Relaxed structures from a DFT study of these cases:
- a 2-atom Rh cluster on bare β-Mo2N(001)
- a single Rh adatom on bare β-Mo2N(001)
- a 3-atom Rh cluster on bare β-Mo2N(001)
- a 4-atom Rh cluster on bare β-Mo2N(001)
- a 5-atom Rh cluster on bare β-Mo2N(001)
- a 6-atom Rh cluster on bare β-Mo2N(001)

They can include metastable forms and reference structures, such as a clean host or a free molecule. Learned potentials proposed many of the starting structures, and made any amorphous part.

A slab (Mo64N32Rh4, net moment 0.3 μB), relaxed in r2SCAN+rVV10 with the first 48 atoms held:
100
Lattice="12.0144 0 0 0 12.0144 0 0 0 24.9" pbc="T T F"
Mo 3.004 0 2
Mo 9.011 0 2
Mo 0 3.004 2
Mo 6.007 3.004 2
Mo 3.004 6.007 2
Mo 9.011 6.007 2
Mo 0 9.011 2
Mo 6.007 9.011 2
N 4.505 1.502 2.11
N 10.513 1.502 2.11
N 1.502 4.505 2.11
N 7.509 4.505 2.11
N 4.505 7.509 2.11
N 10.513 7.509 2.11
N 1.502 10.513 2.11
N 7.509 10.513 2.11
Mo 0 0 2.221
Mo 6.007 0 2.221
Mo 3.004 3.004 2.221
Mo 9.011 3.004 2.221
Mo 0 6.007 2.221
Mo 6.007 6.007 2.221
Mo 3.004 9.011 2.221
Mo 9.011 9.011 2.221
Mo 1.502 1.502 3.975
Mo 7.509 1.502 3.975
Mo 4.505 4.505 3.975
Mo 10.513 4.505 3.975
Mo 1.502 7.509 3.975
Mo 7.509 7.509 3.975
Mo 4.505 10.513 3.975
Mo 10.513 10.513 3.975
N 3.004 0 4.085
N 9.011 0 4.085
N 0 3.004 4.085
N 6.007 3.004 4.085
N 3.004 6.007 4.085
N 9.011 6.007 4.085
N 0 9.011 4.085
N 6.007 9.011 4.085
Mo 4.505 1.502 4.196
Mo 10.513 1.502 4.196
Mo 1.502 4.505 4.196
Mo 7.509 4.505 4.196
Mo 4.505 7.509 4.196
Mo 10.513 7.509 4.196
Mo 1.502 10.513 4.196
Mo 7.509 10.513 4.196
Mo 9 3.014 5.931
Mo 5.965 6.048 6.016
N 1.512 1.495 6.074
N 7.518 1.501 6.109
N 4.503 4.509 6.067
N 10.512 4.494 6.109
N 1.492 7.507 6.071
N 7.503 7.509 6.067
N 4.504 10.519 6.071
N 10.516 10.499 6.074
Mo 6.009 0.015 6.198
Mo 3.023 3.016 6.201
Mo 11.999 6.007 6.198
Mo 2.993 9.022 6.157
Mo 8.999 8.991 6.2
Mo 0.026 11.989 6.161
Mo 5.932 2.924 6.251
Mo 0.013 2.994 6.295
Mo 3.005 6.026 6.291
Mo 9.089 6.082 6.251
Mo 0.027 9.031 6.294
Mo 5.988 9.008 6.292
Mo 2.984 11.988 6.294
Mo 9.017 11.998 6.296
Mo 10.516 1.497 7.935
N 9.112 2.908 7.95
Mo 4.514 7.499 7.949
Mo 4.541 1.537 8.048
Mo 1.499 4.484 7.97
Mo 10.478 7.473 8.048
Mo 1.517 10.497 7.973
Mo 7.53 10.513 7.97
Mo 1.474 1.479 8.055
Mo 7.361 1.485 8.137
Mo 4.537 4.361 8.113
Mo 7.476 4.537 8.072
Mo 10.53 4.654 8.135
N 5.953 6.06 8.109
Mo 1.524 7.506 8.052
Mo 7.655 7.474 8.113
Mo 4.509 10.493 8.052
Mo 10.535 10.539 8.055
N 2.943 2.966 8.371
N 0.079 6.041 8.395
N 2.999 9.017 8.364
N 9.048 9.069 8.371
N 5.975 11.937 8.395
N 0.046 11.967 8.376
Rh 6.152 3.248 9.739
Rh 8.767 5.856 9.74
Rh 8.822 3.177 9.884
Rh 7.453 4.557 11.414

A slab (Mo64N32Rh4), relaxed in RPBE with the first 48 atoms held:
100
Lattice="12.0144 0 0 0 12.0144 0 0 0 24.9" pbc="T T F"
Mo 3.004 0 2
Mo 9.011 0 2
Mo 0 3.004 2
Mo 6.007 3.004 2
Mo 3.004 6.007 2
Mo 9.011 6.007 2
Mo 0 9.011 2
Mo 6.007 9.011 2
N 4.505 1.502 2.11
N 10.513 1.502 2.11
N 1.502 4.505 2.11
N 7.509 4.505 2.11
N 4.505 7.509 2.11
N 10.513 7.509 2.11
N 1.502 10.513 2.11
N 7.509 10.513 2.11
Mo 0 0 2.221
Mo 6.007 0 2.221
Mo 3.004 3.004 2.221
Mo 9.011 3.004 2.221
Mo 0 6.007 2.221
Mo 6.007 6.007 2.221
Mo 3.004 9.011 2.221
Mo 9.011 9.011 2.221
Mo 1.502 1.502 3.975
Mo 7.509 1.502 3.975
Mo 4.505 4.505 3.975
Mo 10.513 4.505 3.975
Mo 1.502 7.509 3.975
Mo 7.509 7.509 3.975
Mo 4.505 10.513 3.975
Mo 10.513 10.513 3.975
N 3.004 0 4.085
N 9.011 0 4.085
N 0 3.004 4.085
N 6.007 3.004 4.085
N 3.004 6.007 4.085
N 9.011 6.007 4.085
N 0 9.011 4.085
N 6.007 9.011 4.085
Mo 4.505 1.502 4.196
Mo 10.513 1.502 4.196
Mo 1.502 4.505 4.196
Mo 7.509 4.505 4.196
Mo 4.505 7.509 4.196
Mo 10.513 7.509 4.196
Mo 1.502 10.513 4.196
Mo 7.509 10.513 4.196
Mo 9.014 3.001 6.003
N 1.511 1.498 6.122
N 4.502 4.508 6.112
N 10.515 4.498 6.148
Mo 5.972 6.043 6.146
N 1.494 7.508 6.125
N 7.506 7.513 6.112
N 4.506 10.521 6.124
N 10.516 10.503 6.122
N 7.516 1.5 6.15
Mo 2.991 9.024 6.232
Mo 0.018 11.996 6.224
Mo 6.011 0.014 6.269
Mo 5.948 2.943 6.297
Mo 0.009 2.994 6.348
Mo 3.022 3.02 6.266
Mo 3.003 6.024 6.348
Mo 11.999 6.003 6.27
Mo 9.071 6.066 6.296
Mo 0.021 9.029 6.342
Mo 5.991 9.011 6.348
Mo 8.995 8.993 6.267
Mo 2.986 11.994 6.342
Mo 9.02 12.006 6.349
Mo 10.51 1.505 8.046
Mo 1.479 1.485 8.126
Mo 4.541 1.545 8.137
N 9.074 2.947 8.054
Mo 1.503 4.493 8.069
Mo 1.517 7.517 8.129
Mo 4.499 7.516 8.052
Mo 10.47 7.474 8.138
Mo 1.508 10.507 8.065
Mo 4.499 10.499 8.129
Mo 7.522 10.511 8.069
Mo 10.53 10.536 8.126
Mo 7.371 1.492 8.21
Mo 4.569 4.39 8.187
Mo 7.496 4.518 8.232
Mo 10.523 4.643 8.207
Mo 7.626 7.444 8.187
N 5.936 6.079 8.286
N 2.955 2.982 8.464
N 0.074 6.042 8.498
N 2.987 9.029 8.483
N 9.033 9.059 8.465
N 5.975 11.942 8.497
N 0.031 11.984 8.479
Rh 6.159 3.219 9.908
Rh 8.796 5.849 9.908
Rh 8.878 3.116 10.04
Rh 7.542 4.47 11.661

A slab (Mo64N32Rh5), relaxed in PBEsol with the first 48 atoms held:
101
Lattice="12.0144 0 0 0 12.0144 0 0 0 24.9" pbc="T T F"
Mo 3.004 0 2
Mo 9.011 0 2
Mo 0 3.004 2
Mo 6.007 3.004 2
Mo 3.004 6.007 2
Mo 9.011 6.007 2
Mo 0 9.011 2
Mo 6.007 9.011 2
N 4.505 1.502 2.11
N 10.513 1.502 2.11
N 1.502 4.505 2.11
N 7.509 4.505 2.11
N 4.505 7.509 2.11
N 10.513 7.509 2.11
N 1.502 10.513 2.11
N 7.509 10.513 2.11
Mo 0 0 2.221
Mo 6.007 0 2.221
Mo 3.004 3.004 2.221
Mo 9.011 3.004 2.221
Mo 0 6.007 2.221
Mo 6.007 6.007 2.221
Mo 3.004 9.011 2.221
Mo 9.011 9.011 2.221
Mo 1.502 1.502 3.975
Mo 7.509 1.502 3.975
Mo 4.505 4.505 3.975
Mo 10.513 4.505 3.975
Mo 1.502 7.509 3.975
Mo 7.509 7.509 3.975
Mo 4.505 10.513 3.975
Mo 10.513 10.513 3.975
N 3.004 0 4.085
N 9.011 0 4.085
N 0 3.004 4.085
N 6.007 3.004 4.085
N 3.004 6.007 4.085
N 9.011 6.007 4.085
N 0 9.011 4.085
N 6.007 9.011 4.085
Mo 4.505 1.502 4.196
Mo 10.513 1.502 4.196
Mo 1.502 4.505 4.196
Mo 7.509 4.505 4.196
Mo 4.505 7.509 4.196
Mo 10.513 7.509 4.196
Mo 1.502 10.513 4.196
Mo 7.509 10.513 4.196
Mo 9.02 9.003 5.946
N 1.509 7.499 6.047
N 4.498 10.518 6.048
Mo 5.955 0.053 6.099
N 1.5 1.501 6.052
N 7.508 1.506 6.054
Mo 2.997 3.007 6.138
N 4.503 4.508 6.056
N 10.523 4.498 6.069
Mo 0.037 5.947 6.144
N 7.508 7.513 6.104
N 10.529 10.509 6.073
Mo 9.092 0.073 6.216
Mo 5.97 2.973 6.246
Mo 9.018 3 6.164
Mo 5.99 6.012 6.166
Mo 9.006 5.995 6.224
Mo 5.932 8.942 6.221
Mo 3.009 9.023 6.159
Mo 0.07 9.066 6.234
Mo 12.011 12.006 6.183
Mo 2.997 0.013 6.256
Mo 0.027 3.013 6.255
Mo 2.98 5.984 6.256
Mo 4.5 1.518 7.946
N 9.152 9.021 7.936
Mo 1.512 1.516 8.021
Mo 10.462 1.462 8.034
Mo 1.513 4.497 7.959
Mo 4.49 4.471 8.024
Mo 7.582 4.523 8.026
Mo 1.462 7.516 8.017
Mo 10.535 7.476 7.981
Mo 4.511 7.556 8.03
Mo 1.5 10.501 7.964
Mo 7.521 10.564 8.012
Mo 7.595 1.404 8.069
Mo 10.457 4.621 8.073
Mo 7.357 7.315 8.127
Mo 4.582 10.429 8.062
Mo 10.557 10.649 8.086
N 5.932 0.064 8.206
N 2.989 3.001 8.325
N 9.03 2.995 8.283
N 5.908 5.905 8.328
N 0.071 5.963 8.311
N 2.961 9.01 8.293
N 0.086 0.052 8.355
Rh 6.217 9.157 9.596
Rh 9.041 6.239 9.659
Rh 8.783 11.712 9.733
Rh 8.858 8.944 9.862
Rh 7.494 10.333 11.361

A slab (Mo64N32Rh5), relaxed in PBEsol with the first 48 atoms held:
101
Lattice="12.0144 0 0 0 12.0144 0 0 0 24.9" pbc="T T F"
Mo 3.004 0 2
Mo 9.011 0 2
Mo 0 3.004 2
Mo 6.007 3.004 2
Mo 3.004 6.007 2
Mo 9.011 6.007 2
Mo 0 9.011 2
Mo 6.007 9.011 2
N 4.505 1.502 2.11
N 10.513 1.502 2.11
N 1.502 4.505 2.11
N 7.509 4.505 2.11
N 4.505 7.509 2.11
N 10.513 7.509 2.11
N 1.502 10.513 2.11
N 7.509 10.513 2.11
Mo 0 0 2.221
Mo 6.007 0 2.221
Mo 3.004 3.004 2.221
Mo 9.011 3.004 2.221
Mo 0 6.007 2.221
Mo 6.007 6.007 2.221
Mo 3.004 9.011 2.221
Mo 9.011 9.011 2.221
Mo 1.502 1.502 3.975
Mo 7.509 1.502 3.975
Mo 4.505 4.505 3.975
Mo 10.513 4.505 3.975
Mo 1.502 7.509 3.975
Mo 7.509 7.509 3.975
Mo 4.505 10.513 3.975
Mo 10.513 10.513 3.975
N 3.004 0 4.085
N 9.011 0 4.085
N 0 3.004 4.085
N 6.007 3.004 4.085
N 3.004 6.007 4.085
N 9.011 6.007 4.085
N 0 9.011 4.085
N 6.007 9.011 4.085
Mo 4.505 1.502 4.196
Mo 10.513 1.502 4.196
Mo 1.502 4.505 4.196
Mo 7.509 4.505 4.196
Mo 4.505 7.509 4.196
Mo 10.513 7.509 4.196
Mo 1.502 10.513 4.196
Mo 7.509 10.513 4.196
N 4.507 4.507 6.045
N 7.508 7.508 6.047
Mo 11.998 11.997 5.983
N 1.507 1.507 6.068
N 7.505 1.514 6.057
N 10.502 4.513 6.062
Mo 0.004 6.003 6.15
Mo 6.006 6.006 6.122
N 1.514 7.505 6.057
N 4.513 10.502 6.062
N 10.511 10.511 6.106
Mo 3.055 0.039 6.198
Mo 6.003 0.003 6.151
Mo 3.005 3.005 6.168
Mo 6.034 3.047 6.245
Mo 8.973 3.041 6.155
Mo 0.038 3.055 6.199
Mo 3.047 6.034 6.245
Mo 8.97 5.976 6.248
Mo 3.042 8.973 6.155
Mo 5.976 8.97 6.248
Mo 9 9 6.152
Mo 11.967 8.951 6.226
Mo 8.95 11.968 6.226
N 0.123 0.123 7.974
Mo 4.449 1.431 8.008
Mo 1.432 4.449 8.008
Mo 4.531 4.531 8.01
Mo 7.507 4.511 7.954
Mo 4.511 7.507 7.954
Mo 7.476 7.477 8.012
Mo 10.552 7.467 8.01
Mo 7.467 10.552 8.01
Mo 7.59 1.446 8.053
Mo 1.645 1.644 8.082
Mo 10.607 1.649 8.085
Mo 10.581 4.416 8.061
Mo 1.447 7.59 8.052
Mo 10.29 10.29 8.132
Mo 1.65 10.606 8.085
Mo 4.416 10.582 8.062
N 6.005 0.01 8.282
N 3.116 3.116 8.329
N 8.94 3.073 8.3
N 0.011 6.005 8.282
N 6.002 6.004 8.324
N 3.073 8.94 8.3
N 8.888 8.888 8.33
Rh 9.257 0.028 9.499
Rh 0.028 9.256 9.499
Rh 11.996 2.773 9.741
Rh 2.774 11.995 9.742
Rh 11.95 11.95 9.871

A slab (Mo64N32Rh5), relaxed in PBEsol with the first 48 atoms held:
101
Lattice="12.0144 0 0 0 12.0144 0 0 0 24.9" pbc="T T F"
Mo 3.004 0 2
Mo 9.011 0 2
Mo 0 3.004 2
Mo 6.007 3.004 2
Mo 3.004 6.007 2
Mo 9.011 6.007 2
Mo 0 9.011 2
Mo 6.007 9.011 2
N 4.505 1.502 2.11
N 10.513 1.502 2.11
N 1.502 4.505 2.11
N 7.509 4.505 2.11
N 4.505 7.509 2.11
N 10.513 7.509 2.11
N 1.502 10.513 2.11
N 7.509 10.513 2.11
Mo 0 0 2.221
Mo 6.007 0 2.221
Mo 3.004 3.004 2.221
Mo 9.011 3.004 2.221
Mo 0 6.007 2.221
Mo 6.007 6.007 2.221
Mo 3.004 9.011 2.221
Mo 9.011 9.011 2.221
Mo 1.502 1.502 3.975
Mo 7.509 1.502 3.975
Mo 4.505 4.505 3.975
Mo 10.513 4.505 3.975
Mo 1.502 7.509 3.975
Mo 7.509 7.509 3.975
Mo 4.505 10.513 3.975
Mo 10.513 10.513 3.975
N 3.004 0 4.085
N 9.011 0 4.085
N 0 3.004 4.085
N 6.007 3.004 4.085
N 3.004 6.007 4.085
N 9.011 6.007 4.085
N 0 9.011 4.085
N 6.007 9.011 4.085
Mo 4.505 1.502 4.196
Mo 10.513 1.502 4.196
Mo 1.502 4.505 4.196
Mo 7.509 4.505 4.196
Mo 4.505 7.509 4.196
Mo 10.513 7.509 4.196
Mo 1.502 10.513 4.196
Mo 7.509 10.513 4.196
N 1.503 1.503 6.046
N 4.505 4.504 6.046
Mo 9.008 9.012 5.962
N 7.497 1.508 6.065
Mo 3.004 3.003 6.123
Mo 9.011 3.003 6.148
N 10.525 4.499 6.066
N 1.508 7.497 6.065
N 7.508 7.508 6.082
Mo 3.004 9.011 6.148
N 4.499 10.525 6.065
N 10.514 10.513 6.08
Mo -0.001 -0.001 6.161
Mo 3.029 0.039 6.249
Mo 5.96 0.048 6.157
Mo 9.051 0.056 6.209
Mo 0.039 3.028 6.249
Mo 5.968 2.978 6.249
Mo 8.97 5.95 6.21
Mo 0.048 5.959 6.158
Mo 2.979 5.968 6.25
Mo 6.008 6.008 6.16
Mo 5.951 8.97 6.21
Mo 0.058 9.052 6.209
Mo 1.516 1.516 8.01
Mo 4.497 1.51 7.955
Mo 10.437 1.453 8.015
Mo 1.512 4.496 7.955
Mo 4.492 4.491 8.01
Mo 7.584 4.551 8.015
Mo 4.55 7.583 8.015
N 9.02 9.012 7.968
Mo 1.453 10.436 8.015
Mo 7.574 1.392 8.066
Mo 10.449 4.614 8.066
Mo 7.375 7.371 8.106
Mo 10.544 7.485 8.054
Mo 1.394 7.573 8.066
Mo 4.614 10.448 8.065
Mo 7.487 10.547 8.057
Mo 10.646 10.646 8.104
N 0.087 0.087 8.321
N 5.935 0.072 8.31
N 3.005 3.003 8.317
N 9.011 3.003 8.268
N 0.075 5.933 8.311
N 5.921 5.92 8.322
N 3.004 9.011 8.268
Rh 9.054 6.249 9.666
Rh 11.772 8.968 9.672
Rh 6.246 9.051 9.662
Rh 8.97 11.775 9.674
Rh 9.004 9.011 9.89

A slab (Mo64N32Rh5), relaxed in PBEsol with the first 48 atoms held:
101
Lattice="12.0144 0 0 0 12.0144 0 0 0 24.9" pbc="T T F"
Mo 3.004 0 2
Mo 9.011 0 2
Mo 0 3.004 2
Mo 6.007 3.004 2
Mo 3.004 6.007 2
Mo 9.011 6.007 2
Mo 0 9.011 2
Mo 6.007 9.011 2
N 4.505 1.502 2.11
N 10.513 1.502 2.11
N 1.502 4.505 2.11
N 7.509 4.505 2.11
N 4.505 7.509 2.11
N 10.513 7.509 2.11
N 1.502 10.513 2.11
N 7.509 10.513 2.11
Mo 0 0 2.221
Mo 6.007 0 2.221
Mo 3.004 3.004 2.221
Mo 9.011 3.004 2.221
Mo 0 6.007 2.221
Mo 6.007 6.007 2.221
Mo 3.004 9.011 2.221
Mo 9.011 9.011 2.221
Mo 1.502 1.502 3.975
Mo 7.509 1.502 3.975
Mo 4.505 4.505 3.975
Mo 10.513 4.505 3.975
Mo 1.502 7.509 3.975
Mo 7.509 7.509 3.975
Mo 4.505 10.513 3.975
Mo 10.513 10.513 3.975
N 3.004 0 4.085
N 9.011 0 4.085
N 0 3.004 4.085
N 6.007 3.004 4.085
N 3.004 6.007 4.085
N 9.011 6.007 4.085
N 0 9.011 4.085
N 6.007 9.011 4.085
Mo 4.505 1.502 4.196
Mo 10.513 1.502 4.196
Mo 1.502 4.505 4.196
Mo 7.509 4.505 4.196
Mo 4.505 7.509 4.196
Mo 10.513 7.509 4.196
Mo 1.502 10.513 4.196
Mo 7.509 10.513 4.196
N 1.511 7.503 6.047
Mo 9.004 9.013 5.964
N 4.498 10.519 6.042
Mo 5.96 0.042 6.071
N 1.5 1.502 6.052
N 7.509 1.51 6.052
Mo 3 3.002 6.133
N 4.501 4.508 6.054
N 10.523 4.501 6.068
Mo 0.033 5.952 6.136
N 7.508 7.514 6.118
N 10.532 10.513 6.068
Mo 9.09 0.07 6.213
Mo 5.967 2.966 6.244
Mo 9.017 3.002 6.168
Mo 5.986 6.006 6.161
Mo 9.011 6.002 6.234
Mo 5.94 8.944 6.229
Mo 3.008 9.025 6.16
Mo 0.071 9.069 6.229
Mo 12.01 12.009 6.184
Mo 3.002 0.017 6.255
Mo 0.031 3.014 6.257
Mo 2.977 5.98 6.254
Mo 4.514 1.507 7.937
Mo 1.515 4.498 7.949
Mo 1.524 1.52 8.018
Mo 10.479 1.474 8.023
Mo 4.483 4.459 8.02
Mo 7.57 4.49 8.021
Mo 1.457 7.513 8.013
Mo 4.487 7.542 8.023
Mo 10.564 7.506 7.973
N 9.228 9.046 7.952
Mo 1.5 10.506 7.955
Mo 7.527 10.594 8.005
Mo 7.617 1.427 8.065
Mo 10.467 4.597 8.068
Mo 7.318 7.281 8.139
Mo 4.554 10.417 8.053
Mo 10.57 10.667 8.078
N 5.944 0.054 8.169
N 2.994 2.995 8.328
N 9.038 2.996 8.3
N 5.891 5.887 8.332
N 0.072 5.951 8.309
N 2.951 9.005 8.301
N 0.099 0.067 8.362
Rh 9.028 6.203 9.599
Rh 6.192 9.146 9.554
Rh 8.772 11.71 9.731
Rh 8.792 8.878 9.834
Rh 7.462 10.315 11.324

A slab (Mo64N32Rh5, net moment 1 μB), relaxed in r2SCAN+rVV10 with the first 48 atoms held:
101
Lattice="12.0144 0 0 0 12.0144 0 0 0 24.9" pbc="T T F"
Mo 3.004 0 2
Mo 9.011 0 2
Mo 0 3.004 2
Mo 6.007 3.004 2
Mo 3.004 6.007 2
Mo 9.011 6.007 2
Mo 0 9.011 2
Mo 6.007 9.011 2
N 4.505 1.502 2.11
N 10.513 1.502 2.11
N 1.502 4.505 2.11
N 7.509 4.505 2.11
N 4.505 7.509 2.11
N 10.513 7.509 2.11
N 1.502 10.513 2.11
N 7.509 10.513 2.11
Mo 0 0 2.221
Mo 6.007 0 2.221
Mo 3.004 3.004 2.221
Mo 9.011 3.004 2.221
Mo 0 6.007 2.221
Mo 6.007 6.007 2.221
Mo 3.004 9.011 2.221
Mo 9.011 9.011 2.221
Mo 1.502 1.502 3.975
Mo 7.509 1.502 3.975
Mo 4.505 4.505 3.975
Mo 10.513 4.505 3.975
Mo 1.502 7.509 3.975
Mo 7.509 7.509 3.975
Mo 4.505 10.513 3.975
Mo 10.513 10.513 3.975
N 3.004 0 4.085
N 9.011 0 4.085
N 0 3.004 4.085
N 6.007 3.004 4.085
N 3.004 6.007 4.085
N 9.011 6.007 4.085
N 0 9.011 4.085
N 6.007 9.011 4.085
Mo 4.505 1.502 4.196
Mo 10.513 1.502 4.196
Mo 1.502 4.505 4.196
Mo 7.509 4.505 4.196
Mo 4.505 7.509 4.196
Mo 10.513 7.509 4.196
Mo 1.502 10.513 4.196
Mo 7.509 10.513 4.196
Mo 11.998 11.998 5.971
N 1.5 1.5 6.085
N 7.506 1.513 6.072
N 4.501 4.501 6.06
N 10.502 4.511 6.077
Mo 6.005 6.005 6.135
N 1.513 7.506 6.072
N 7.51 7.51 6.062
N 4.511 10.502 6.077
N 10.516 10.516 6.126
Mo 3.058 0.042 6.225
Mo 6.001 0.003 6.162
Mo 3 3 6.187
Mo 8.973 3.041 6.178
Mo 0.042 3.058 6.225
Mo 0.003 6.001 6.161
Mo 3.041 8.973 6.178
Mo 9.004 9.004 6.171
Mo 6.037 3.05 6.278
Mo 3.05 6.037 6.278
Mo 8.962 5.97 6.28
Mo 11.961 8.946 6.255
Mo 5.97 8.961 6.28
Mo 8.946 11.961 6.254
N 0.117 0.117 7.998
Mo 4.447 1.429 8.024
Mo 1.43 4.447 8.024
Mo 4.534 4.534 8.037
Mo 7.512 4.505 7.977
Mo 4.505 7.512 7.977
Mo 7.467 7.468 8.039
Mo 10.554 7.463 8.028
Mo 7.463 10.554 8.028
Mo 7.602 1.425 8.084
Mo 10.623 1.639 8.103
Mo 1.654 1.654 8.109
Mo 10.583 4.395 8.092
Mo 1.425 7.602 8.083
Mo 1.639 10.623 8.103
Mo 4.395 10.583 8.092
Mo 10.276 10.278 8.158
N 6 0.006 8.308
N 8.931 3.063 8.345
N 0.006 6 8.308
N 3.062 8.931 8.345
N 3.126 3.126 8.376
N 5.999 6 8.372
N 8.874 8.874 8.375
Rh 9.271 0.029 9.556
Rh 0.028 9.271 9.554
Rh 11.993 2.782 9.789
Rh 2.782 11.994 9.789
Rh 11.969 11.969 9.92

A slab (Mo64N32Rh5), relaxed in RPBE with the first 48 atoms held:
101
Lattice="12.0144 0 0 0 12.0144 0 0 0 24.9" pbc="T T F"
Mo 3.004 0 2
Mo 9.011 0 2
Mo 0 3.004 2
Mo 6.007 3.004 2
Mo 3.004 6.007 2
Mo 9.011 6.007 2
Mo 0 9.011 2
Mo 6.007 9.011 2
N 4.505 1.502 2.11
N 10.513 1.502 2.11
N 1.502 4.505 2.11
N 7.509 4.505 2.11
N 4.505 7.509 2.11
N 10.513 7.509 2.11
N 1.502 10.513 2.11
N 7.509 10.513 2.11
Mo 0 0 2.221
Mo 6.007 0 2.221
Mo 3.004 3.004 2.221
Mo 9.011 3.004 2.221
Mo 0 6.007 2.221
Mo 6.007 6.007 2.221
Mo 3.004 9.011 2.221
Mo 9.011 9.011 2.221
Mo 1.502 1.502 3.975
Mo 7.509 1.502 3.975
Mo 4.505 4.505 3.975
Mo 10.513 4.505 3.975
Mo 1.502 7.509 3.975
Mo 7.509 7.509 3.975
Mo 4.505 10.513 3.975
Mo 10.513 10.513 3.975
N 3.004 0 4.085
N 9.011 0 4.085
N 0 3.004 4.085
N 6.007 3.004 4.085
N 3.004 6.007 4.085
N 9.011 6.007 4.085
N 0 9.011 4.085
N 6.007 9.011 4.085
Mo 4.505 1.502 4.196
Mo 10.513 1.502 4.196
Mo 1.502 4.505 4.196
Mo 7.509 4.505 4.196
Mo 4.505 7.509 4.196
Mo 10.513 7.509 4.196
Mo 1.502 10.513 4.196
Mo 7.509 10.513 4.196
Mo 0 0 6.017
N 1.499 1.499 6.145
N 7.505 1.509 6.13
N 4.502 4.502 6.106
N 10.505 4.509 6.13
N 1.509 7.505 6.131
N 7.513 7.513 6.106
N 4.51 10.505 6.13
N 10.517 10.517 6.145
Mo 2.993 2.993 6.249
Mo 8.975 3.039 6.244
Mo 6.008 6.008 6.202
Mo 3.04 8.974 6.244
Mo 9.021 9.021 6.249
Mo 3.057 0.035 6.286
Mo 6.008 0 6.258
Mo 6.033 3.042 6.327
Mo 0.036 3.057 6.286
Mo 0 6.007 6.258
Mo 3.042 6.033 6.327
Mo 8.973 5.981 6.327
Mo 5.982 8.974 6.327
Mo 11.98 8.958 6.286
Mo 8.958 11.98 6.286
Mo 4.436 1.421 8.14
Mo 1.421 4.436 8.139
Mo 4.521 4.522 8.106
Mo 7.5 4.515 8.064
Mo 4.514 7.499 8.064
Mo 7.492 7.494 8.106
Mo 10.595 7.58 8.14
Mo 7.58 10.595 8.14
N 12.012 12.012 8.085
Mo 7.624 1.437 8.175
Mo 10.503 1.507 8.206
Mo 1.612 1.612 8.214
Mo 10.578 4.387 8.176
Mo 1.438 7.625 8.175
Mo 10.405 10.405 8.213
Mo 1.507 10.503 8.206
Mo 4.387 10.578 8.176
N 6.007 0 8.427
N 0.001 6.006 8.427
N 3.089 3.089 8.465
N 8.934 3.08 8.456
N 6.008 6.006 8.473
N 3.08 8.934 8.456
N 8.926 8.926 8.461
Rh 9.183 0.04 9.893
Rh 11.978 2.832 9.891
Rh 0.041 9.183 9.893
Rh 2.832 11.979 9.891
Rh 0 0.001 10.074

A slab (Mo64N32Rh5, net moment 2.5 μB), relaxed in r2SCAN+rVV10 with the first 48 atoms held:
101
Lattice="12.0144 0 0 0 12.0144 0 0 0 24.9" pbc="T T F"
Mo 3.004 0 2
Mo 9.011 0 2
Mo 0 3.004 2
Mo 6.007 3.004 2
Mo 3.004 6.007 2
Mo 9.011 6.007 2
Mo 0 9.011 2
Mo 6.007 9.011 2
N 4.505 1.502 2.11
N 10.513 1.502 2.11
N 1.502 4.505 2.11
N 7.509 4.505 2.11
N 4.505 7.509 2.11
N 10.513 7.509 2.11
N 1.502 10.513 2.11
N 7.509 10.513 2.11
Mo 0 0 2.221
Mo 6.007 0 2.221
Mo 3.004 3.004 2.221
Mo 9.011 3.004 2.221
Mo 0 6.007 2.221
Mo 6.007 6.007 2.221
Mo 3.004 9.011 2.221
Mo 9.011 9.011 2.221
Mo 1.502 1.502 3.975
Mo 7.509 1.502 3.975
Mo 4.505 4.505 3.975
Mo 10.513 4.505 3.975
Mo 1.502 7.509 3.975
Mo 7.509 7.509 3.975
Mo 4.505 10.513 3.975
Mo 10.513 10.513 3.975
N 3.004 0 4.085
N 9.011 0 4.085
N 0 3.004 4.085
N 6.007 3.004 4.085
N 3.004 6.007 4.085
N 9.011 6.007 4.085
N 0 9.011 4.085
N 6.007 9.011 4.085
Mo 4.505 1.502 4.196
Mo 10.513 1.502 4.196
Mo 1.502 4.505 4.196
Mo 7.509 4.505 4.196
Mo 4.505 7.509 4.196
Mo 10.513 7.509 4.196
Mo 1.502 10.513 4.196
Mo 7.509 10.513 4.196
Mo 9.005 9.013 5.956
Mo 5.964 0.038 6.064
N 1.494 1.496 6.069
N 7.505 1.507 6.064
Mo 2.999 3.004 6.149
N 4.503 4.51 6.07
N 10.52 4.5 6.086
N 1.513 7.505 6.064
N 7.51 7.52 6.134
N 4.5 10.52 6.057
N 10.524 10.505 6.083
Mo 9.1 0.08 6.241
Mo 9.01 3.003 6.183
Mo 0.029 5.957 6.158
Mo 5.993 6.013 6.179
Mo 3.014 9.027 6.187
Mo 12.006 12.002 6.203
Mo 3.005 0.022 6.288
Mo 0.041 3.021 6.29
Mo 5.961 2.963 6.276
Mo 2.971 5.977 6.288
Mo 9.012 6.002 6.261
Mo 5.931 8.938 6.261
Mo 0.07 9.067 6.259
Mo 1.531 1.525 8.047
Mo 4.523 1.5 7.955
Mo 10.484 1.481 8.04
Mo 4.481 4.447 8.048
Mo 1.509 4.503 7.969
Mo 7.571 4.502 8.036
Mo 1.443 7.518 8.043
Mo 4.493 7.533 8.043
Mo 10.543 7.503 7.984
N 9.197 9.047 7.975
Mo 1.498 10.502 7.975
Mo 7.533 10.586 8.026
Mo 7.635 1.425 8.094
Mo 10.462 4.617 8.101
Mo 4.539 10.393 8.087
Mo 10.566 10.685 8.105
N 5.942 0.048 8.171
Mo 7.336 7.26 8.162
N 9.041 3.006 8.336
N 0.107 0.074 8.406
N 2.992 2.995 8.377
N 5.882 5.877 8.378
N 0.068 5.953 8.358
N 2.941 8.992 8.354
Rh 6.193 9.159 9.585
Rh 9.044 6.205 9.696
Rh 8.773 11.725 9.763
Rh 8.804 8.848 9.893
Rh 7.472 10.316 11.363
